Relaxed structures: Cd(0001) on V-ended V2AlC(0001) (211 MAX structure)

The metal film is strained to fit the substrate, and the learned potential PET-MAD placed it. DFT then relaxed the substrate's upper half and the film's two nearest planes, with the rest of the film rigid.

The strained film alone (28 Cd atoms), relaxed in r2SCAN+rVV10:
28
Lattice="-5.7599 -4.9883 0 1.44 -7.4824 0 0 0 33.5238" pbc="T T F"
Cd -2.326 -9.849 19.477
Cd -4.572 -8.057 19.487
Cd -1.896 -7.01 19.477
Cd 0.773 -5.926 19.467
Cd -4.162 -5.222 19.457
Cd -1.496 -4.153 19.529
Cd -1.084 -1.298 19.47
Cd -3.966 -9.618 22.327
Cd -1.29 -8.551 22.327
Cd 1.385 -7.481 22.309
Cd -3.549 -6.764 22.321
Cd -0.875 -5.702 22.321
Cd -3.148 -3.917 22.319
Cd -0.463 -2.845 22.314
Cd -2.31 -9.853 25.082
Cd -4.573 -8.072 25.082
Cd -1.899 -7.003 25.082
Cd 0.775 -5.934 25.082
Cd -4.162 -5.221 25.082
Cd -1.488 -4.152 25.082
Cd -1.076 -1.302 25.082
Cd -3.956 -9.616 27.868
Cd -1.282 -8.547 27.868
Cd 1.392 -7.478 27.868
Cd -3.545 -6.765 27.868
Cd -0.87 -5.696 27.868
Cd -3.133 -3.915 27.868
Cd -0.459 -2.846 27.868

The substrate's slab alone (14 Al, 14 C and 28 V atoms), relaxed in r2SCAN+rVV10:
56
Lattice="-5.7599 -4.9883 0 1.44 -7.4824 0 0 0 33.5238" pbc="T T F"
Al -4.319 -10.809 5.5
Al -2.879 -8.315 5.5
Al 0.001 -8.315 5.5
Al -4.319 -5.821 5.5
Al -1.439 -5.821 5.5
Al -2.879 -3.327 5.5
Al 0.001 -3.327 5.5
V -4.32 -9.145 7.651
V -1.44 -9.145 7.651
V -2.88 -6.651 7.651
V 0 -6.651 7.651
V -4.32 -4.157 7.651
V -1.44 -4.157 7.651
V 0 -1.663 7.651
C -2.88 -9.977 8.779
C -4.32 -7.483 8.779
C -1.44 -7.482 8.779
C -2.88 -4.988 8.779
C 0 -4.988 8.779
C -1.44 -2.494 8.779
C 0 0 8.779
V -4.32 -10.808 9.905
V -2.88 -8.314 9.905
V 0 -8.314 9.905
V -4.32 -5.82 9.905
V -1.44 -5.82 9.905
V -2.88 -3.326 9.905
V 0 -3.326 9.905
Al -4.32 -9.145 12.056
Al -1.44 -9.145 12.056
Al -2.88 -6.651 12.056
Al 0 -6.651 12.056
Al -4.32 -4.157 12.056
Al -1.44 -4.157 12.056
Al 0 -1.663 12.056
V -4.322 -10.809 14.214
V -2.882 -8.315 14.214
V -0.002 -8.315 14.214
V -4.322 -5.821 14.214
V -1.442 -5.821 14.214
V -2.882 -3.327 14.214
V -0.002 -3.327 14.214
C -2.882 -9.979 15.363
C -4.322 -7.484 15.363
C -1.442 -7.485 15.363
C -2.882 -4.99 15.363
C -0.002 -4.99 15.363
C -1.442 -2.496 15.363
C -0.002 -0.002 15.363
V -4.322 -9.148 16.409
V -1.442 -9.148 16.409
V -2.882 -6.653 16.409
V -0.002 -6.653 16.409
V -4.322 -4.159 16.409
V -1.442 -4.159 16.409
V -0.002 -1.665 16.409

The strained film alone (28 Cd atoms), relaxed in r2SCAN+rVV10:
28
Lattice="-5.7599 -4.9883 0 1.44 -7.4824 0 0 0 33.5238" pbc="T T F"
Cd -2.398 -9.828 18.626
Cd -4.661 -8.047 18.626
Cd -1.987 -6.978 18.626
Cd 0.687 -5.909 18.626
Cd -4.25 -5.196 18.626
Cd -1.576 -4.128 18.626
Cd -1.164 -1.277 18.626
Cd -4.053 -9.596 21.495
Cd -1.379 -8.527 21.495
Cd 1.296 -7.458 21.495
Cd -3.641 -6.746 21.495
Cd -0.967 -5.677 21.495
Cd -3.23 -3.895 21.495
Cd -0.556 -2.826 21.495
Cd -2.395 -9.831 24.276
Cd -4.658 -8.049 24.276
Cd -1.983 -6.98 24.276
Cd 0.691 -5.911 24.276
Cd -4.246 -5.199 24.276
Cd -1.572 -4.13 24.276
Cd -1.161 -1.279 24.276
Cd -4.04 -9.593 27.061
Cd -1.366 -8.524 27.061
Cd 1.308 -7.455 27.061
Cd -3.629 -6.743 27.061
Cd -0.955 -5.674 27.061
Cd -3.218 -3.892 27.061
Cd -0.543 -2.823 27.061
